Relaxed structures from a DFT study of an N dangling bond (backed by two Al and one Ga) near the interface of Si3N4 on the polar faces of Al0.25Ga0.75N

They can include metastable forms and reference structures, such as a clean host or a free molecule. Learned potentials proposed many of the starting structures, and made any amorphous part.

A periodic cell (Al20Ga55H20N146Si50, net moment 1 μB), relaxed in HSE06:
291
Lattice="11.4786 0 0 -0.4415 11.4701 0 -0.3003 -0.2072 23.7841" pbc="T T T"
H 7.25 10.316 0.016
N 10.198 1.203 0.466
N 0.042 6.63 0.529
N 9.175 4.41 0.676
N 6.991 1.983 0.801
N 3.833 2.718 0.829
N 0.751 3.522 0.833
N 6.088 5.028 0.762
N 2.129 8.901 0.845
N 4.304 11.078 0.769
N 8.3 7.37 0.912
N 5.246 8.042 0.914
N 1.641 0.419 0.955
N 3.099 5.808 0.963
N 10.562 9.683 1.019
N 7.456 10.422 0.998
Ga 8.742 2.502 1.24
Ga 10.136 7.838 1.314
Al 9.23 10.984 1.297
Ga 6.532 0.279 1.425
Ga 3.367 0.899 1.434
Al 0.405 1.677 1.353
Ga 5.687 3.194 1.396
Ga 10.953 4.87 1.392
Ga 7.832 5.572 1.44
Ga 1.788 7.054 1.374
Al 0.865 10.196 1.439
Ga 2.579 4.096 1.456
Al 4.764 6.269 1.453
Ga 6.99 8.631 1.544
Ga 3.906 9.33 1.495
N 8.793 2.518 3.25
N 9.218 10.943 3.23
N 0.359 1.756 3.27
N 10.966 4.846 3.305
N 10.101 7.833 3.292
N 0.875 10.081 3.345
N 6.525 0.207 3.372
N 3.495 0.958 3.381
N 5.662 3.323 3.355
N 2.576 4.055 3.403
N 7.826 5.547 3.363
N 4.827 6.329 3.374
N 1.734 7.114 3.37
N 3.901 9.322 3.421
N 6.95 8.613 3.451
Ga 1.69 0.454 3.921
Ga 10.098 1.245 3.938
Ga 6.999 2.015 3.926
Ga 9.204 4.288 3.949
Al 3.042 5.829 3.918
Ga 10.546 9.648 3.913
Ga 3.905 2.757 3.988
Ga 0.804 3.521 3.963
Al 6.089 5.056 3.974
Ga -0.031 6.607 3.991
Ga 8.33 7.34 3.977
Al 5.218 8.078 4.014
Al 2.146 8.851 4.003
Ga 7.45 10.435 3.969
Ga 4.344 11.144 4.036
N 3 5.842 5.847
N 1.696 0.463 5.893
N 10.098 1.227 5.891
N 6.989 1.958 5.899
N 3.896 2.75 5.93
N 0.775 3.544 5.918
N 9.253 4.3 5.899
N 6.109 5.042 5.859
N -0.03 6.558 5.941
N 8.336 7.359 5.913
N 5.194 8.128 5.894
N 2.167 8.85 5.902
N 10.536 9.651 5.872
N 7.423 10.454 5.92
N 4.369 11.129 5.986
Al 6.549 0.213 6.531
Ga 8.763 2.498 6.511
Ga 5.67 3.258 6.532
Ga 2.57 4.051 6.521
Al 10.984 4.801 6.522
Ga 7.875 5.557 6.497
Ga 4.775 6.319 6.515
Al 1.724 7.092 6.491
Ga 10.114 7.875 6.529
Ga 6.977 8.643 6.505
Al 3.897 9.364 6.525
Ga 0.831 10.145 6.543
Ga 9.213 10.915 6.539
Ga 3.455 0.965 6.565
Ga 0.385 1.738 6.556
N 6.539 0.215 8.435
N 10.993 4.789 8.418
N 7.829 5.552 8.432
N 1.728 7.093 8.381
N 6.947 8.625 8.448
N 3.924 9.328 8.414
N 3.425 0.999 8.526
N 0.418 1.699 8.526
N 8.759 2.5 8.453
N 5.633 3.283 8.49
N 2.612 4.006 8.481
N 4.828 6.314 8.474
N 10.107 7.91 8.472
N 0.847 10.189 8.517
N 9.213 10.913 8.492
Ga 9.2 4.309 9.028
Ga -0.038 6.602 9.024
Ga 8.315 7.358 9.015
Al 5.224 8.088 9.029
Ga 10.089 1.234 9.107
Ga 6.982 1.998 9.091
Al 3.899 2.757 9.102
Ga 0.845 3.514 9.13
Al 6.108 5.032 9.051
Ga 3.023 5.813 9.09
Ga 2.155 8.856 9.107
Ga 7.428 10.407 9.084
Ga 4.312 11.132 9.065
Al 1.718 0.451 9.165
Ga 10.561 9.692 9.188
N 6.129 4.998 10.944
N -0.018 6.64 10.948
N 8.343 7.379 10.923
N 5.212 8.082 10.916
N 3.903 2.764 11.002
N 9.196 4.311 10.951
N 2.965 5.84 11.037
N 7.431 10.409 11.047
N 4.267 11.045 11.005
N 1.687 0.45 11.088
N 10.069 1.293 11.05
N 7.039 1.979 11.061
N 0.821 3.495 11.126
N 2.178 8.805 11.076
N 10.558 9.752 11.208
Ga 10.969 4.864 11.525
Ga 6.466 0.166 11.593
Al 0.354 1.707 11.644
Al 8.787 2.577 11.576
Ga 5.67 3.227 11.628
Ga 7.862 5.618 11.581
Ga 4.783 6.269 11.558
Ga 10.098 7.898 11.603
Ga 6.984 8.593 11.564
Al 3.927 9.262 11.6
Ga 3.476 0.964 11.703
Al 1.669 7.071 11.675
Ga 2.605 4.056 11.782
Ga 9.132 11.025 11.753
Ga 0.943 10.115 11.865
H 0.238 1.507 13.223
H 3.707 1.118 13.286
N 6.098 0.025 13.426
N 8.944 2.944 13.382
N 10.797 5.197 13.453
N 8.077 5.765 13.495
N 5.01 6.101 13.455
N 1.388 7.155 13.547
N 9.987 7.81 13.495
N 6.976 8.273 13.451
N 4.054 8.685 13.553
N 5.572 3.138 13.733
N 2.949 4.279 13.659
N 9.022 0.004 13.807
N 1.572 9.831 13.814
H 6.542 3.393 13.946
H -0.017 4.533 13.876
Si 9.153 4.564 13.928
H 4.261 9.618 13.944
Si 8.391 7.407 14.007
Si 5.486 7.612 14.041
Si -0.219 6.838 14.114
Si 4.55 4.651 14.216
H 0.453 2.65 14.307
Si 2.38 8.346 14.313
H 9.32 10.982 14.359
Si 5.613 1.354 14.456
Si 6.958 11.195 14.49
Si 8.845 1.726 14.567
N 0.556 3.39 15.009
Si 2.175 3.908 15.126
Si 0.899 10.606 15.11
N 7.266 1.39 15.152
N 1.53 0.807 15.38
N 10.675 10.655 15.53
N 9.206 4.316 15.595
N 3.371 2.747 15.708
N 8.46 7.854 15.714
N 4.663 0.479 15.77
N 10.104 1.84 15.765
N 5.685 7.657 15.753
N 6.588 10.182 15.789
N 4.699 4.84 15.948
N -0.39 6.789 15.866
Si 10.619 3.461 16.025
N 2.806 8.049 16.005
Si -0.093 0.811 16.135
Si 3.027 1.186 16.143
H 9.041 5.106 16.203
N 1.943 5.256 16.254
Si 7.032 8.592 16.291
Si 9.803 7.583 16.748
Si 4.37 7.935 16.745
N 1.282 10.024 16.747
Si 4.532 3.35 16.843
Si 5.269 10.871 16.777
H 6.413 2.061 16.927
Si 0.487 5.754 17.006
Si 3.436 5.4 17.056
Si -0.367 10.202 17.149
Si 2.508 9.165 17.445
N 4.24 9.581 17.375
N 11.066 4.218 17.467
N 5.688 2.366 17.581
H 6.81 6.056 17.698
N 2.591 1.362 17.788
N 10.297 8.917 17.786
N -0.144 0.317 17.858
N 9.401 6.435 17.944
N 6.842 0.126 18.033
N 4.05 6.709 17.951
N 7.078 8.773 18.006
N 3.495 4.012 18.061
H 2.031 0.627 18.189
N 0.601 6.752 18.439
H 8.746 2.147 18.523
Si 7.93 5.998 18.652
Si 7.365 10.366 18.731
Si 2.674 2.736 18.796
Si 10.062 3.895 18.906
Si 5.902 1.286 19.01
N 9.652 2.213 18.977
N 8.356 4.434 19.2
Si 10.567 6.52 19.229
N 2.11 8.849 19.182
Si 10.365 0.688 19.275
N 8.975 10.677 19.352
Si 10.107 9.302 19.485
Si 6.501 8.129 19.57
Si 4.271 6.285 19.671
N 4.981 -0.059 19.812
N 1.302 3.036 19.826
Si 1.601 7.271 19.786
N 10.932 4.984 19.932
N 3.817 2.299 19.978
N 5.422 4.912 20.028
N 2.561 5.867 20.125
N 7.497 6.865 20.102
N 4.893 7.931 20.12
N 6.397 2.49 20.225
N 9.892 7.781 20.171
N 6.641 9.757 20.172
Si 7.104 4.061 20.294
N 2.14 0.324 20.358
N -0.024 9.894 20.427
Si 1.718 10.068 20.419
Si 1.126 4.663 20.467
Si 4.894 3.373 20.611
Si 3.772 0.737 20.653
Si 4.783 9.745 20.651
Si 1.128 1.603 20.904
N 10.989 0.939 20.996
H -0.387 10.688 20.965
Si 8.69 7.377 21.323
N 0.694 7.367 21.397
H 0.149 8.228 21.353
N 3.14 9.893 21.516
Si 7.261 10.093 21.771
N 8.374 0.277 22.017
N 7.346 4.327 22.034
N 0.773 4.831 22.181
N 9.544 6.031 22.212
N 8.18 8.733 22.186
H 7.567 0.832 22.316
N 4.066 0.944 22.331
N 4.506 3.647 22.266
N 5.529 10.154 22.254
Si 9.812 1.254 22.372
N 1.666 2.299 22.394
N 10.107 3.035 22.381
H 5.46 6.142 22.393
Si -0.168 6.242 22.488
Si 8.957 4.407 22.686
Si 5.761 4.752 22.791
Si 4.049 10.831 22.803
Si 3.42 2.416 22.892
Si 0.367 3.351 22.893
H 1.893 8.687 23.609
H 7.941 7.332 23.688
H 4.976 7.885 23.679

A periodic cell (Al20Ga55H20N146Si50, charge -1), relaxed in HSE06:
291
Lattice="11.4786 0 0 -0.4415 11.4701 0 -0.3003 -0.2072 23.7841" pbc="T T T"
H 7.367 10.289 0.025
N 10.204 1.209 0.476
N 0.048 6.625 0.529
N 9.178 4.408 0.679
N 7.001 1.982 0.805
N 3.84 2.719 0.836
N 0.755 3.526 0.839
N 6.097 5.028 0.768
N 4.316 11.079 0.773
N 8.318 7.376 0.924
N 5.257 8.045 0.927
N 2.14 8.904 0.857
N 10.595 9.695 0.926
N 1.655 0.425 0.978
N 3.106 5.811 0.975
N 7.493 10.419 1.016
Ga 8.76 2.488 1.245
Ga 10.164 7.945 1.295
Al 9.32 10.911 1.299
Ga 6.563 0.266 1.415
Ga 3.372 0.892 1.447
Al 0.412 1.673 1.359
Ga 5.697 3.192 1.4
Ga 10.956 4.89 1.392
Ga 7.85 5.587 1.442
Ga 1.788 7.063 1.371
Al 0.795 10.182 1.406
Ga 2.581 4.098 1.459
Al 4.772 6.274 1.459
Ga 3.905 9.331 1.5
Ga 7.009 8.633 1.553
N 0.361 1.76 3.28
N 8.797 2.523 3.258
N 10.972 4.846 3.309
N 10.104 7.822 3.31
N 9.214 10.958 3.26
N 6.533 0.207 3.37
N 3.509 0.963 3.394
N 5.669 3.325 3.361
N 2.581 4.056 3.409
N 7.83 5.548 3.369
N 4.834 6.331 3.382
N 1.74 7.116 3.377
N 3.913 9.323 3.429
N 0.899 10.09 3.358
N 6.957 8.615 3.464
Ga 1.696 0.446 3.909
Ga 10.1 1.241 3.941
Ga 7.006 2.013 3.92
Ga 9.21 4.292 3.946
Al 3.045 5.834 3.914
Ga 10.557 9.65 3.861
Ga 3.911 2.759 3.989
Ga 0.806 3.522 3.961
Al 6.098 5.058 3.974
Ga -0.033 6.614 3.989
Ga 8.347 7.344 3.977
Al 5.228 8.082 4.016
Al 2.149 8.86 3.999
Ga 7.466 10.441 3.97
Ga 4.354 11.145 4.034
N 3.006 5.843 5.85
N 1.702 0.469 5.897
N 10.103 1.234 5.903
N 6.993 1.959 5.902
N 3.902 2.754 5.935
N 0.78 3.547 5.923
N 9.257 4.303 5.904
N 6.113 5.043 5.864
N -0.023 6.557 5.949
N 8.337 7.36 5.923
N 5.198 8.129 5.9
N 2.175 8.85 5.908
N 10.542 9.653 5.864
N 7.424 10.456 5.931
N 4.375 11.131 5.991
Al 6.554 0.214 6.53
Ga 8.768 2.5 6.509
Ga 5.675 3.259 6.529
Ga 2.574 4.054 6.516
Al 10.988 4.804 6.52
Ga 7.88 5.56 6.495
Ga 4.779 6.321 6.511
Al 1.728 7.094 6.486
Ga 10.121 7.882 6.516
Ga 6.982 8.645 6.501
Al 3.901 9.365 6.522
Ga 0.831 10.147 6.525
Ga 9.223 10.913 6.526
Ga 3.458 0.965 6.559
Ga 0.391 1.74 6.552
N 6.541 0.218 8.439
N 10.995 4.79 8.421
N 7.831 5.553 8.436
N 1.731 7.094 8.382
N 3.928 9.33 8.417
N 3.428 1.002 8.528
N 0.421 1.702 8.53
N 8.76 2.503 8.457
N 5.635 3.284 8.493
N 2.615 4.008 8.483
N 4.83 6.315 8.476
N 10.11 7.912 8.47
N 6.949 8.626 8.452
N 0.85 10.191 8.514
N 9.216 10.914 8.491
Ga 9.202 4.31 9.025
Al 6.11 5.033 9.048
Ga -0.036 6.605 9.017
Ga 8.319 7.36 9.008
Al 5.227 8.089 9.025
Ga 10.091 1.234 9.1
Ga 6.984 2 9.088
Al 3.901 2.759 9.098
Ga 0.847 3.516 9.125
Ga 3.025 5.815 9.086
Ga 2.156 8.859 9.1
Ga 7.432 10.409 9.077
Ga 4.315 11.134 9.06
Al 1.721 0.452 9.158
Ga 10.564 9.693 9.178
N 6.129 5 10.945
N -0.018 6.642 10.946
N 8.344 7.38 10.921
N 5.212 8.083 10.916
N 10.069 1.295 11.049
N 3.904 2.766 11.002
N 9.197 4.312 10.952
N 2.965 5.842 11.037
N 7.432 10.41 11.047
N 4.267 11.046 11.004
N 1.689 0.451 11.086
N 7.039 1.98 11.063
N 0.821 3.497 11.127
N 2.178 8.807 11.074
N 10.559 9.754 11.207
Ga 10.97 4.866 11.521
Ga 6.467 0.167 11.59
Al 0.355 1.708 11.639
Al 8.788 2.578 11.573
Ga 5.67 3.229 11.625
Ga 7.863 5.62 11.577
Ga 4.783 6.271 11.555
Ga 10.098 7.9 11.598
Ga 6.984 8.594 11.559
Al 3.926 9.264 11.595
Ga 3.477 0.966 11.699
Al 1.668 7.073 11.671
Ga 9.133 11.026 11.746
Ga 2.604 4.058 11.779
Ga 0.942 10.117 11.86
H 0.24 1.508 13.218
H 3.711 1.122 13.283
N 6.095 0.025 13.425
N 8.943 2.944 13.381
N 10.795 5.199 13.45
N 6.973 8.273 13.448
N 8.075 5.766 13.493
N 5.007 6.102 13.455
N 1.385 7.157 13.545
N 9.984 7.811 13.492
N 4.051 8.687 13.551
N 5.567 3.139 13.733
N 2.944 4.281 13.658
N 9.017 0.006 13.808
N 1.567 9.833 13.815
H 6.537 3.394 13.948
H -0.02 4.533 13.874
Si 9.152 4.564 13.925
H 4.258 9.619 13.942
Si 8.388 7.408 14.005
Si 5.482 7.613 14.039
Si -0.222 6.839 14.113
Si 4.544 4.652 14.215
H 0.45 2.647 14.304
Si 2.376 8.348 14.312
H 9.315 10.983 14.36
Si 5.606 1.353 14.454
Si 6.953 11.197 14.489
Si 8.841 1.726 14.566
N 0.551 3.39 15.005
N 7.26 1.393 15.149
Si 2.169 3.909 15.124
Si 0.892 10.604 15.112
N 1.522 0.805 15.382
N 10.669 10.652 15.534
N 9.203 4.316 15.592
N 3.362 2.746 15.704
N 8.455 7.854 15.712
N 4.656 0.478 15.768
N 10.1 1.839 15.764
N 5.681 7.659 15.75
N 6.582 10.183 15.786
N 4.689 4.839 15.947
N -0.395 6.789 15.864
Si 10.615 3.459 16.023
N 2.801 8.048 16.002
Si -0.101 0.808 16.142
Si 3.019 1.186 16.144
H 9.042 5.106 16.201
N 1.935 5.257 16.252
Si 7.027 8.592 16.291
Si 9.797 7.582 16.748
Si 4.365 7.934 16.745
N 1.277 10.021 16.748
Si 4.521 3.349 16.842
Si 5.263 10.872 16.777
H 6.406 2.065 16.928
Si 0.479 5.753 17.009
Si 3.427 5.4 17.057
Si -0.373 10.2 17.155
Si 2.502 9.162 17.447
N 4.233 9.581 17.371
N 11.062 4.214 17.465
N 5.677 2.366 17.578
H 6.814 6.038 17.668
N 2.584 1.365 17.787
N 10.289 8.915 17.786
N -0.151 0.315 17.861
N 9.398 6.429 17.939
N 4.045 6.708 17.949
N 6.832 0.129 18.029
N 7.071 8.774 18.004
N 3.483 4.011 18.057
H 2.031 0.627 18.195
N 0.591 6.752 18.439
H 8.73 2.143 18.555
Si 7.922 5.987 18.636
Si 7.354 10.367 18.731
Si 2.667 2.736 18.802
Si 10.056 3.89 18.905
Si 5.889 1.288 19.011
N 9.651 2.209 18.975
N 8.348 4.426 19.191
Si 10.557 6.519 19.235
N 2.103 8.848 19.179
Si 10.362 0.683 19.288
N 8.965 10.675 19.348
Si 10.092 9.297 19.487
Si 6.495 8.128 19.575
Si 4.264 6.284 19.673
N 4.967 -0.058 19.804
N 1.295 3.034 19.827
Si 1.59 7.27 19.79
N 10.925 4.98 19.927
N 3.815 2.297 19.976
N 5.413 4.907 20.022
N 2.554 5.866 20.121
N 7.484 6.848 20.081
N 4.885 7.929 20.118
N 6.393 2.49 20.222
N 9.872 7.778 20.171
N 6.622 9.762 20.163
Si 7.1 4.062 20.296
N 2.13 0.326 20.354
N -0.033 9.892 20.413
Si 1.707 10.069 20.418
Si 1.115 4.66 20.473
Si 4.89 3.371 20.616
Si 3.762 0.734 20.657
Si 4.771 9.748 20.65
Si 1.119 1.601 20.913
N 10.984 0.933 21.001
H -0.401 10.667 20.977
Si 8.668 7.36 21.324
N 0.683 7.362 21.39
H 0.142 8.226 21.36
N 3.127 9.898 21.51
Si 7.238 10.078 21.774
N 8.372 0.259 22.026
N 7.344 4.325 22.032
N 0.765 4.829 22.18
N 9.54 6.022 22.206
N 8.104 8.691 22.163
N 5.511 10.155 22.246
N 4.06 0.943 22.331
N 4.506 3.643 22.27
H 7.571 0.808 22.353
Si 9.811 1.237 22.401
N 1.665 2.301 22.395
N 10.107 3.029 22.381
H 5.456 6.133 22.392
Si -0.174 6.243 22.505
Si 8.958 4.4 22.692
Si 5.763 4.748 22.801
Si 4.041 10.83 22.81
Si 3.417 2.413 22.903
Si 0.362 3.35 22.902
H 1.89 8.692 23.621
H 7.951 7.345 23.701
H 4.992 7.891 23.692

A periodic cell (Al20Ga55H20N146Si50, charge +1), relaxed in HSE06:
291
Lattice="11.4786 0 0 -0.4415 11.4701 0 -0.3003 -0.2072 23.7841" pbc="T T T"
H 7.28 10.292 0.016
N 10.2 1.21 0.463
N 0.044 6.631 0.528
N 9.174 4.412 0.677
N 6.992 1.982 0.796
N 3.833 2.718 0.832
N 0.748 3.529 0.836
N 6.09 5.029 0.764
N 2.132 8.905 0.843
N 4.303 11.079 0.768
N 8.306 7.373 0.916
N 5.247 8.044 0.915
N 10.574 9.693 0.946
N 1.638 0.428 1.017
N 3.098 5.807 0.98
N 7.47 10.418 0.998
Ga 8.744 2.501 1.245
Ga 10.144 7.902 1.298
Al 9.273 10.942 1.287
Ga 6.552 0.273 1.423
Al 0.373 1.704 1.363
Ga 5.696 3.196 1.401
Ga 10.948 4.889 1.395
Ga 7.839 5.581 1.445
Ga 1.777 7.064 1.377
Al 0.81 10.156 1.429
Ga 3.398 0.903 1.45
Ga 2.572 4.087 1.463
Al 4.775 6.274 1.46
Ga 3.904 9.328 1.499
Ga 6.996 8.631 1.551
N 8.794 2.52 3.249
N 9.212 10.95 3.236
N 0.361 1.754 3.27
N 10.967 4.845 3.307
N 10.101 7.829 3.295
N 0.892 10.084 3.34
N 6.526 0.207 3.368
N 3.495 0.958 3.386
N 5.664 3.322 3.356
N 2.578 4.057 3.405
N 7.825 5.546 3.366
N 4.826 6.328 3.375
N 1.739 7.114 3.369
N 3.907 9.321 3.421
N 6.951 8.612 3.456
Ga 1.689 0.447 3.931
Ga 10.09 1.24 3.941
Ga 7.001 2.013 3.929
Al 3.043 5.832 3.927
Ga 10.545 9.65 3.887
Ga 3.909 2.76 3.993
Ga 0.802 3.524 3.966
Ga 9.204 4.29 3.951
Al 6.092 5.056 3.977
Ga -0.035 6.611 3.99
Ga 8.337 7.341 3.978
Al 5.222 8.079 4.018
Al 2.151 8.855 4.005
Ga 7.456 10.436 3.97
Ga 4.351 11.14 4.037
N 1.697 0.463 5.896
N 10.099 1.229 5.893
N 6.99 1.957 5.901
N 3.897 2.749 5.932
N 0.777 3.542 5.919
N 9.254 4.299 5.901
N 6.109 5.041 5.862
N 3.002 5.84 5.851
N -0.026 6.557 5.942
N 8.337 7.358 5.916
N 5.195 8.126 5.896
N 2.171 8.847 5.904
N 10.54 9.651 5.862
N 7.423 10.454 5.923
N 4.37 11.128 5.986
Al 6.551 0.211 6.532
Ga 8.764 2.498 6.512
Ga 5.672 3.257 6.534
Ga 2.571 4.05 6.523
Al 10.984 4.801 6.521
Ga 7.877 5.557 6.497
Ga 4.776 6.318 6.517
Al 1.725 7.091 6.493
Ga 10.117 7.878 6.522
Ga 6.979 8.642 6.503
Al 3.898 9.362 6.526
Ga 0.83 10.142 6.539
Ga 9.217 10.912 6.532
Ga 3.456 0.962 6.566
Ga 0.385 1.736 6.558
N 6.539 0.213 8.437
N 10.993 4.787 8.419
N 7.829 5.55 8.435
N 1.729 7.09 8.385
N 6.947 8.622 8.449
N 3.925 9.326 8.417
N 3.426 0.997 8.528
N 0.419 1.698 8.529
N 8.759 2.498 8.455
N 5.633 3.28 8.494
N 2.613 4.003 8.486
N 4.827 6.311 8.479
N 10.108 7.908 8.469
N 0.848 10.187 8.517
N 9.215 10.911 8.489
Ga 9.2 4.306 9.025
Al 6.109 5.03 9.048
Ga -0.039 6.601 9.021
Ga 8.317 7.357 9.01
Al 5.226 8.086 9.027
Ga 10.089 1.231 9.104
Ga 6.984 1.994 9.087
Al 3.9 2.753 9.1
Ga 0.843 3.512 9.126
Ga 3.023 5.81 9.088
Ga 2.155 8.854 9.103
Ga 7.431 10.405 9.077
Ga 4.314 11.13 9.062
Al 1.719 0.449 9.163
Ga 10.561 9.689 9.181
N 6.129 4.997 10.948
N -0.018 6.638 10.948
N 8.343 7.377 10.922
N 5.212 8.078 10.918
N 3.904 2.76 11.007
N 9.196 4.308 10.952
N 2.967 5.834 11.046
N 7.434 10.405 11.044
N 4.267 11.041 11.005
N 1.689 0.448 11.092
N 10.071 1.291 11.051
N 7.039 1.975 11.062
N 0.822 3.495 11.13
N 2.177 8.8 11.076
N 10.558 9.749 11.205
Ga 10.966 4.863 11.521
Ga 6.47 0.16 11.585
Al 0.354 1.705 11.644
Al 8.789 2.574 11.574
Ga 5.675 3.224 11.616
Ga 7.865 5.616 11.574
Ga 4.787 6.267 11.551
Ga 10.097 7.896 11.597
Ga 6.985 8.592 11.558
Al 3.926 9.259 11.594
Ga 3.478 0.956 11.702
Al 1.666 7.068 11.67
Ga 9.135 11.022 11.743
Ga 2.606 4.048 11.763
Ga 0.939 10.112 11.853
H 0.241 1.52 13.227
H 3.724 1.121 13.288
N 6.105 0.014 13.422
N 8.937 2.943 13.383
N 10.787 5.197 13.451
N 8.068 5.765 13.495
N 5.004 6.096 13.459
N 9.983 7.806 13.493
N 6.972 8.272 13.45
N 1.391 7.139 13.552
N 4.05 8.679 13.554
N 5.577 3.132 13.745
N 2.967 4.267 13.677
N 9.026 0.001 13.806
N 1.563 9.817 13.814
H 6.553 3.38 13.944
H -0.029 4.53 13.871
Si 9.146 4.561 13.927
H 4.257 9.613 13.941
Si 8.387 7.407 14.006
Si 5.483 7.616 14.042
Si -0.226 6.833 14.114
Si 4.581 4.643 14.23
H 0.454 2.661 14.304
Si 2.379 8.34 14.315
Si 5.627 1.343 14.444
H 9.325 10.979 14.355
Si 6.965 11.185 14.485
Si 8.847 1.72 14.562
N 0.55 3.402 15.01
Si 2.152 3.934 15.149
Si 0.895 10.599 15.108
N 7.269 1.381 15.151
N 1.531 0.804 15.375
N 10.673 10.656 15.531
N 9.198 4.319 15.597
N 3.341 2.775 15.727
N 8.457 7.853 15.714
N 4.661 0.495 15.761
N 10.104 1.843 15.764
N 5.684 7.655 15.754
N 6.584 10.18 15.787
N -0.394 6.791 15.867
Si 10.609 3.465 16.028
N 4.71 4.841 15.958
N 2.806 8.047 16.008
Si -0.097 0.811 16.132
Si 3.028 1.184 16.129
H 9.034 5.113 16.2
N 1.943 5.274 16.263
Si 7.03 8.59 16.291
Si 9.799 7.585 16.749
Si 4.371 7.94 16.747
N 1.28 10.024 16.746
Si 5.269 10.877 16.772
H 6.415 2.06 16.926
Si 4.545 3.358 16.854
Si 0.478 5.762 17.012
Si 3.439 5.41 17.063
Si -0.369 10.203 17.15
Si 2.504 9.167 17.446
N 4.236 9.59 17.367
N 11.066 4.221 17.468
N 5.688 2.363 17.579
H 6.81 6.055 17.695
N 2.591 1.366 17.778
N 10.293 8.92 17.787
N -0.14 0.32 17.858
N 9.401 6.438 17.95
N 6.837 0.128 18.031
N 4.056 6.714 17.955
N 7.076 8.775 18.006
H 1.967 0.657 18.137
N 3.493 4.012 18.058
N 0.597 6.757 18.442
H 8.75 2.148 18.518
Si 7.929 5.995 18.65
Si 7.365 10.368 18.728
Si 2.674 2.732 18.801
Si 10.061 3.897 18.908
Si 5.899 1.287 19.016
N 9.654 2.215 18.975
N 8.356 4.434 19.201
Si 10.567 6.521 19.237
N 2.112 8.851 19.18
Si 10.365 0.691 19.277
N 8.973 10.681 19.35
Si 10.104 9.307 19.483
Si 6.502 8.134 19.57
Si 4.274 6.289 19.677
N 4.98 -0.062 19.811
N 1.312 3.036 19.837
Si 1.6 7.274 19.786
N 10.935 4.984 19.934
N 3.83 2.294 19.965
N 5.42 4.912 20.024
N 2.562 5.868 20.121
N 7.495 6.865 20.101
N 4.895 7.935 20.122
N 6.399 2.491 20.226
N 9.887 7.787 20.177
N 6.639 9.764 20.169
N 2.137 0.328 20.349
Si 7.107 4.059 20.297
N -0.025 9.895 20.421
Si 1.716 10.071 20.414
Si 1.127 4.667 20.471
Si 4.896 3.373 20.613
Si 3.77 0.734 20.651
Si 4.778 9.745 20.651
Si 1.122 1.598 20.907
N 10.986 0.939 20.996
H -0.392 10.677 20.975
Si 8.688 7.365 21.322
N 0.689 7.363 21.39
H 0.156 8.232 21.361
N 3.135 9.898 21.513
Si 7.247 10.117 21.769
N 8.369 0.286 22.02
N 7.344 4.33 22.034
N 0.778 4.83 22.184
N 9.543 6.031 22.211
N 8.14 8.727 22.165
N 5.524 10.161 22.249
N 4.06 0.945 22.329
N 4.5 3.649 22.266
H 7.57 0.833 22.358
Si 9.812 1.255 22.38
N 1.656 2.282 22.408
N 10.107 3.039 22.378
H 5.457 6.141 22.391
Si -0.167 6.244 22.498
Si 8.955 4.407 22.692
Si 5.761 4.754 22.796
Si 4.045 10.833 22.804
Si 3.422 2.416 22.897
Si 0.357 3.353 22.897
H 1.889 8.686 23.607
H 7.936 7.322 23.693
H 4.981 7.886 23.681
